Relaxed point defects in RuSi (Pm-3m)

Each is one defect in a periodic cell, named by the atoms that it adds and removes. Nearby atoms may have rearranged, and its site needn't be the most stable one. Unless it was free, the lattice is the bulk crystal's, which may come from another functional.

One interstitial H atom (HRu16Si16), relaxed in r2SCAN with the lattice free:
33
Lattice="-5.8419 0 -5.8434 0 5.8494 -5.8434 0 -5.8494 -5.8434" pbc="T T T"
Si -4.379 -1.447 -13.147
Si -4.379 1.466 -13.147
Ru -5.84 -2.923 -11.683
Ru -2.919 -2.923 -11.683
Ru -5.826 0.009 -11.705
Ru -2.932 0.009 -11.705
Ru -0.055 0.009 -11.726
Ru -5.84 2.942 -11.683
Si -1.467 -1.455 -10.233
Si -4.379 -1.436 -10.239
Si -4.379 1.455 -10.239
Si -1.467 1.474 -10.233
Si -4.379 -4.236 -10.144
Si -4.379 4.255 -10.144
Ru -2.909 -2.905 -8.753
Ru -0.007 -2.926 -8.753
Ru -5.838 0.009 -8.784
Ru -2.92 0.009 -8.784
Ru -0.002 0.009 -8.794
Ru -2.909 2.924 -8.753
Si -1.472 -4.382 -7.311
Si -4.379 -1.468 -7.338
Si -1.444 -1.448 -7.311
Si -4.379 1.487 -7.338
Si -1.444 1.467 -7.311
Si -1.472 4.401 -7.311
Ru -2.862 0.009 -5.883
Ru -2.919 -2.908 -5.839
H -4.379 0.009 -5.173
Si -1.449 -1.455 -4.389
Si -1.449 1.474 -4.389
Ru -2.915 0.009 -2.95
Ru -0.007 -2.905 -2.91
